Relaxed structures: P-31m BaSb2O6(10-11) on Cmc21 Zn2PN3(100)

2 cells of BaSb2O6(10-11) on 3 of Zn2PN3(100), with [1-210] along [010]; the film is strained by +2.3% and +0.1% in the plane and −1.1% along its normal. The learned potential PET-MAD placed the film on the substrate, for up to three pairs of terminations. DFT then relaxed up to 6 Å on each side of the interface, with the rest of the substrate held and the rest of the film rigid, and the same atoms of each slab alone.

The interface (12 Ba, 72 N, 72 O, 24 P, 24 Sb and 48 Zn atoms), relaxed in r2SCAN+rVV10:
252
Lattice="0 5.4378 0 -14.7597 0 0 0 0 51.84" pbc="T T F"
N -12.772 1.644 6.782
N -7.852 1.644 6.782
N -2.932 1.644 6.782
N -10.313 3.795 6.783
N -5.393 3.795 6.783
N -0.473 3.795 6.783
Zn -14.667 1.952 6.869
Zn -9.748 1.952 6.869
Zn -4.828 1.952 6.869
Zn -12.206 3.486 6.871
Zn -7.286 3.486 6.871
Zn -2.366 3.486 6.871
P -12.366 0.882 8.133
P -7.446 0.882 8.133
P -2.526 0.882 8.133
P -9.906 4.558 8.133
P -4.986 4.558 8.133
P -0.066 4.558 8.133
N -10.65 0.652 8.152
N -5.73 0.652 8.152
N -0.811 0.652 8.152
N -13.11 4.788 8.153
N -8.19 4.788 8.153
N -3.27 4.788 8.153
N -12.762 1.648 9.511
N -7.843 1.648 9.511
N -2.923 1.648 9.511
N -10.303 3.79 9.51
N -5.383 3.79 9.51
N -0.463 3.79 9.51
Zn -14.755 1.855 9.734
Zn -9.835 1.855 9.734
Zn -4.915 1.855 9.734
Zn -12.294 3.583 9.734
Zn -7.375 3.583 9.734
Zn -2.455 3.583 9.734
Zn -12.303 0.866 11.283
Zn -7.383 0.866 11.283
Zn -2.463 0.866 11.283
Zn -9.845 4.571 11.284
Zn -4.925 4.571 11.284
Zn -0.005 4.571 11.284
N -10.309 1.066 11.488
N -5.39 1.066 11.488
N -0.47 1.066 11.488
N -12.77 4.371 11.488
N -7.85 4.371 11.488
N -2.93 4.371 11.488
P -9.902 1.851 12.831
P -4.982 1.851 12.831
P -0.062 1.851 12.831
N -13.121 2.075 12.831
N -8.201 2.075 12.831
N -3.281 2.075 12.831
N -10.661 3.363 12.831
N -5.741 3.363 12.831
N -0.821 3.363 12.831
P -12.362 3.587 12.831
P -7.442 3.587 12.831
P -2.522 3.587 12.831
N -10.309 1.066 14.175
N -5.39 1.066 14.175
N -0.47 1.066 14.175
N -12.77 4.371 14.175
N -7.85 4.371 14.175
N -2.93 4.371 14.175
Zn -12.3 0.866 14.365
Zn -7.38 0.866 14.365
Zn -2.46 0.866 14.365
Zn -9.84 4.572 14.365
Zn -4.92 4.572 14.365
Zn -0.001 4.572 14.365
Zn -9.84 1.853 15.952
Zn -4.92 1.853 15.952
Zn -0.001 1.853 15.952
Zn -12.3 3.584 15.952
Zn -7.38 3.584 15.952
Zn -2.46 3.584 15.952
N -12.77 1.653 16.142
N -7.85 1.653 16.142
N -2.93 1.653 16.142
N -10.309 3.785 16.142
N -5.39 3.785 16.142
N -0.47 3.785 16.142
N -10.661 0.644 17.486
N -5.741 0.644 17.486
N -0.821 0.644 17.486
P -12.362 0.868 17.486
P -7.442 0.868 17.486
P -2.522 0.868 17.486
P -9.902 4.57 17.486
P -4.982 4.57 17.486
P -0.062 4.57 17.486
N -13.121 4.794 17.486
N -8.201 4.794 17.486
N -3.281 4.794 17.486
N -12.766 1.663 18.831
N -7.854 1.653 18.828
N -2.941 1.652 18.833
N -10.325 3.778 18.828
N -5.386 3.778 18.831
N -0.467 3.792 18.837
Zn -4.926 1.843 19.042
Zn -14.755 1.865 19.007
Zn -9.849 1.851 19.03
Zn -12.312 3.601 19.046
Zn -7.376 3.574 18.998
Zn -2.459 3.58 19.029
Zn -7.404 0.839 20.571
Zn -12.299 0.88 20.599
Zn -2.447 0.864 20.605
Zn -9.847 4.539 20.612
Zn -4.906 4.579 20.584
Zn -0.021 4.598 20.606
N -7.858 4.337 20.746
N -10.308 1.031 20.786
N -5.414 1.056 20.849
N -0.466 1.107 20.764
N -2.922 4.372 20.801
N -12.784 4.4 20.859
P -4.956 1.901 22.148
N -8.208 2.046 22.14
N -13.137 2.079 22.135
N -3.273 2.069 22.121
N -10.679 3.299 22.137
N -5.751 3.387 22.111
P -7.49 3.592 22.139
P -9.919 1.768 22.178
P -0.102 1.856 22.159
N -0.806 3.403 22.168
P -12.345 3.558 22.158
P -2.519 3.596 22.171
Zn -7.297 0.74 23.384
N -7.916 4.373 23.444
N -10.295 0.97 23.512
N -5.367 1.141 23.538
N -0.558 1.088 23.463
N -2.933 4.306 23.537
Zn -4.87 4.535 23.512
Zn -12.258 0.934 23.601
N -12.744 4.385 23.555
Zn -14.705 4.723 23.571
Zn -2.464 0.822 23.672
Zn -9.84 4.45 23.688
O -13.188 1.976 25.036
O -5.843 4.792 25.196
O -10.527 3.525 25.276
O -3.152 0.944 25.49
Sb -12.397 3.77 25.591
Sb -5.035 1.161 25.743
O -14.195 4.759 25.832
O -6.781 2.131 25.938
Ba -9.448 1.279 26.255
Ba -2.098 3.743 26.257
O -11.847 0.017 26.57
Sb -13.501 1.054 26.778
O -4.477 2.818 26.756
Sb -6.138 3.847 26.884
O -0.551 1.739 27.205
O -7.981 4.491 27.25
O -12.518 2.74 27.309
O -5.19 0.102 27.44
O -1.729 4.977 28.632
O -13.656 0.5 28.684
O -9.153 2.287 28.657
O -6.313 3.261 28.763
Sb -0.711 1.189 29.147
Sb -8.127 3.93 29.178
O -2.374 2.276 29.4
O -9.787 5.002 29.436
Ba -12.252 3.883 29.728
Ba -4.875 1.22 29.767
O -7.384 0.148 30.033
O -14.75 2.848 30.022
Sb -9.045 1.203 30.331
Sb -1.665 3.922 30.331
O -10.88 1.836 30.828
O -3.5 4.555 30.828
O -0.652 0.139 30.858
O -8.032 2.858 30.858
O -9.143 0.574 32.225
O -4.617 2.272 32.194
O -1.763 3.293 32.225
O -11.997 4.991 32.194
Sb -10.979 1.205 32.721
Sb -3.599 3.924 32.721
O -12.655 2.267 33.015
O -5.276 4.986 33.015
Ba -0.381 1.206 33.303
Ba -7.761 3.925 33.303
O -2.864 0.141 33.594
O -10.244 2.86 33.594
Sb -4.541 1.203 33.886
Sb -11.921 3.922 33.886
O -10.908 0.139 34.413
O -6.377 1.836 34.383
O -3.528 2.858 34.413
O -13.756 4.555 34.383
O -0.113 2.272 35.749
O -7.493 4.991 35.749
O -4.639 0.574 35.779
O -12.019 3.293 35.779
Sb -6.475 1.205 36.276
Sb -13.855 3.924 36.276
O -8.152 2.267 36.569
O -0.772 4.986 36.569
Ba -10.637 1.206 36.858
Ba -3.257 3.925 36.858
O -13.12 0.141 37.149
O -5.74 2.86 37.149
Sb -0.037 1.203 37.44
Sb -7.417 3.922 37.44
O -1.873 1.836 37.938
O -9.253 4.555 37.938
O -6.404 0.139 37.968
O -13.784 2.858 37.968
O -0.135 0.574 39.334
O -10.369 2.272 39.304
O -7.515 3.293 39.334
O -2.989 4.991 39.304
Sb -1.971 1.205 39.83
Sb -9.351 3.924 39.83
O -3.648 2.267 40.124
O -11.028 4.986 40.124
Ba -6.12 1.175 40.358
Ba -13.5 3.894 40.358
O -8.621 0.153 40.702
O -1.242 2.872 40.702
Sb -10.293 1.206 41.012
Sb -2.913 3.925 41.012
O -1.91 0.162 41.545
O -12.098 1.886 41.492
O -9.29 2.881 41.545
O -4.718 4.605 41.492
O -5.912 2.352 42.681
O -13.292 5.071 42.681
O -10.411 0.612 42.928
O -3.031 3.33 42.928
Sb -12.27 1.242 43.382
Sb -4.89 3.961 43.382
O -13.994 2.26 43.52
O -6.614 4.979 43.52
Ba -1.626 1.114 44.01
Ba -9.005 3.833 44.01
O -4.301 0.223 44.314
Sb -6.002 1.293 44.329
O -11.681 2.942 44.314
Sb -13.382 4.012 44.329
O -12.334 0.138 45.017
O -7.689 1.658 45.035
O -4.954 2.856 45.017
O -0.31 4.377 45.035

The strained slab of P-31m BaSb2O6(10-11) alone (12 Ba, 72 O and 24 Sb atoms), relaxed in r2SCAN+rVV10:
108
Lattice="0 5.4378 0 -14.7597 0 0 0 0 33.6" pbc="T T F"
O -3.391 0.724 6.863
O -13.497 2.265 6.888
O -10.77 3.442 6.864
O -6.119 4.985 6.888
Sb -5.066 1.103 7.573
O -6.758 2.182 7.574
Sb -12.445 3.821 7.574
O -14.137 4.9 7.574
Ba -9.417 1.287 7.876
Ba -2.037 4.008 7.876
O -11.828 0.137 8.371
O -4.448 2.856 8.37
Sb -13.547 1.153 8.511
Sb -6.167 3.872 8.511
O -0.65 1.769 8.957
O -8.03 4.489 8.958
O -5.156 0.048 9.217
O -12.536 2.767 9.218
O -9.146 2.237 10.347
O -1.766 4.956 10.347
O -13.722 0.507 10.393
O -6.342 3.226 10.392
Sb -0.765 1.188 10.874
Sb -8.144 3.907 10.874
O -2.428 2.247 11.184
O -9.808 4.966 11.184
Ba -4.931 1.226 11.536
Ba -12.311 3.945 11.536
O -7.408 0.122 11.751
O -0.028 2.841 11.751
Sb -9.074 1.191 12.054
Sb -1.694 3.91 12.054
O -0.681 0.127 12.581
O -10.91 1.823 12.551
O -8.061 2.846 12.581
O -3.53 4.542 12.551
O -9.172 0.562 13.948
O -4.646 2.26 13.918
O -1.792 3.281 13.948
O -12.026 4.979 13.918
Sb -11.008 1.193 14.444
Sb -3.629 3.912 14.444
O -12.685 2.255 14.738
O -5.305 4.973 14.738
Ba -0.41 1.194 15.026
Ba -7.79 3.913 15.026
O -2.894 0.129 15.317
O -10.273 2.848 15.317
Sb -4.57 1.191 15.609
Sb -11.95 3.91 15.609
O -10.937 0.127 16.136
O -6.406 1.823 16.106
O -3.557 2.846 16.136
O -13.786 4.542 16.106
O -4.668 0.562 17.503
O -0.142 2.26 17.473
O -12.048 3.281 17.503
O -7.522 4.979 17.473
Sb -6.505 1.193 17.999
Sb -13.884 3.912 17.999
O -8.181 2.255 18.293
O -0.801 4.973 18.293
Ba -10.666 1.194 18.581
Ba -3.286 3.913 18.581
O -13.149 0.129 18.872
O -5.769 2.848 18.872
Sb -0.067 1.191 19.163
Sb -7.447 3.91 19.163
O -6.433 0.127 19.691
O -1.902 1.823 19.661
O -13.813 2.846 19.691
O -9.282 4.542 19.661
O -10.398 2.26 21.027
O -3.019 4.979 21.027
O -0.164 0.562 21.057
O -7.544 3.281 21.057
Sb -2.001 1.193 21.553
Sb -9.381 3.912 21.553
O -3.677 2.255 21.848
O -11.057 4.973 21.848
Ba -6.15 1.163 22.081
Ba -13.529 3.882 22.081
O -8.651 0.141 22.425
O -1.271 2.86 22.425
Sb -10.322 1.194 22.735
Sb -2.942 3.913 22.735
O -12.128 1.873 23.216
O -4.748 4.592 23.216
O -1.94 0.15 23.268
O -9.32 2.869 23.268
O -5.941 2.34 24.404
O -13.321 5.059 24.404
O -10.44 0.599 24.652
O -3.061 3.318 24.652
Sb -12.299 1.23 25.105
Sb -4.919 3.949 25.105
O -14.023 2.248 25.243
O -6.644 4.967 25.243
Ba -1.655 1.102 25.733
Ba -9.035 3.821 25.733
O -4.33 0.211 26.037
O -11.71 2.93 26.037
Sb -6.031 1.28 26.052
Sb -13.411 3.999 26.052
O -12.364 0.125 26.74
O -4.984 2.844 26.74
O -7.719 1.645 26.758
O -0.339 4.364 26.758
